Relaxed structures: P63/mmc BN(0001) on Pmc21 AlGaN2(010) [wurtzite (10-10)]

12 cells of BN(0001) on 4 of AlGaN2(010), with [11-20] along [001]; the film is strained by +1.7% and −3.4% in the plane and +0.1% along its normal. The learned potential PET-MAD placed the film on the substrate, for up to three pairs of terminations. DFT then relaxed up to 6 Å on each side of the interface, with the rest of the substrate held and the rest of the film rigid, and the same atoms of each slab alone.

The strained slab of P63/mmc BN(0001) alone (72 B and 72 N atoms), relaxed in r2SCAN+rVV10:
144
Lattice="0 5.0877 0 -12.5658 0 0 0 0 30.72" pbc="T T F"
B -7.92 0.731 6.736
B -7.92 3.275 6.736
N -6.491 0.731 6.765
N -8.618 2.003 6.761
N -6.491 3.275 6.765
N -8.618 4.547 6.761
B -5.805 2.003 6.898
B -5.805 4.547 6.898
B -10.019 2.003 7.04
B -10.019 4.547 7.039
N -10.7 0.731 7.198
N -4.41 2.002 7.204
N -10.699 3.275 7.198
N -4.41 4.546 7.204
B -3.733 0.73 7.373
B -3.733 3.274 7.374
B -12.089 0.732 7.521
B -12.089 3.275 7.521
N -2.334 0.731 7.662
B -1.636 2.003 7.694
N -0.209 2.003 7.657
N -2.334 3.275 7.662
B -1.636 4.547 7.694
N -0.208 4.547 7.657
N -7.831 0.743 10.211
N -7.831 3.287 10.211
B -6.414 0.743 10.345
B -8.521 2.015 10.275
B -6.415 3.287 10.345
B -8.521 4.559 10.275
N -5.73 2.015 10.446
N -5.73 4.558 10.446
N -9.93 2.015 10.47
N -9.93 4.559 10.47
B -10.608 0.743 10.609
B -10.608 3.287 10.609
B -4.336 2.015 10.729
B -4.336 4.559 10.728
N -12.005 0.743 10.874
N -3.658 0.743 10.863
B -0.128 2.015 10.942
N -12.006 3.287 10.874
N -3.658 3.287 10.863
B -0.128 4.559 10.941
B -2.241 0.743 10.991
N -1.549 2.015 11.024
B -2.24 3.287 10.991
N -1.549 4.559 11.024
B -12.005 0.754 14.118
N -10.592 0.754 14.119
B -7.817 0.754 14.118
N -6.404 0.754 14.119
B -3.628 0.754 14.118
N -2.215 0.754 14.119
B -9.911 2.026 14.118
N -8.498 2.026 14.119
B -5.722 2.026 14.118
N -4.309 2.026 14.119
B -1.534 2.026 14.118
N -0.12 2.026 14.119
B -12.005 3.298 14.118
N -10.592 3.298 14.119
B -7.817 3.298 14.118
N -6.404 3.298 14.119
B -3.628 3.298 14.118
N -2.215 3.298 14.119
B -9.911 4.57 14.118
N -8.498 4.57 14.119
B -5.722 4.57 14.118
N -4.309 4.57 14.119
B -1.534 4.57 14.118
N -0.12 4.57 14.119
N -12.011 0.754 17.358
B -10.598 0.754 17.358
N -7.822 0.754 17.358
B -6.409 0.754 17.358
N -3.634 0.754 17.358
B -2.22 0.754 17.358
N -9.916 2.026 17.358
B -8.503 2.026 17.358
N -5.728 2.026 17.358
B -4.315 2.026 17.358
N -1.539 2.026 17.358
B -0.126 2.026 17.358
N -12.011 3.297 17.358
B -10.598 3.298 17.358
N -7.822 3.297 17.358
B -6.409 3.298 17.358
N -3.634 3.297 17.358
B -2.22 3.298 17.358
N -9.916 4.569 17.358
B -8.503 4.569 17.358
N -5.728 4.569 17.358
B -4.315 4.569 17.358
N -1.539 4.569 17.358
B -0.126 4.569 17.358
B -11.989 0.754 20.692
N -10.576 0.754 20.693
B -7.801 0.754 20.692
N -6.388 0.754 20.693
B -3.612 0.754 20.692
N -2.199 0.754 20.693
B -9.895 2.026 20.692
N -8.482 2.026 20.693
B -5.706 2.026 20.692
N -4.293 2.026 20.693
B -1.518 2.026 20.692
N -0.105 2.026 20.693
B -11.989 3.298 20.692
N -10.576 3.297 20.693
B -7.801 3.298 20.692
N -6.388 3.297 20.693
B -3.612 3.298 20.692
N -2.199 3.297 20.693
B -9.895 4.57 20.692
N -8.482 4.569 20.693
B -5.706 4.57 20.692
N -4.293 4.569 20.693
B -1.518 4.57 20.692
N -0.105 4.569 20.693
N -12.018 0.738 24.021
B -10.606 0.738 24.022
N -7.83 0.738 24.021
B -6.417 0.738 24.022
N -3.641 0.738 24.021
B -2.228 0.738 24.022
N -9.924 2.01 24.021
B -8.511 2.01 24.022
N -5.736 2.01 24.021
B -4.323 2.01 24.022
N -1.547 2.01 24.021
B -0.134 2.01 24.022
N -12.018 3.282 24.021
B -10.606 3.282 24.022
N -7.83 3.282 24.021
B -6.417 3.282 24.022
N -3.641 3.282 24.021
B -2.228 3.282 24.022
N -9.924 4.554 24.021
B -8.511 4.554 24.022
N -5.736 4.554 24.021
B -4.323 4.554 24.022
N -1.547 4.554 24.021
B -0.134 4.554 24.022
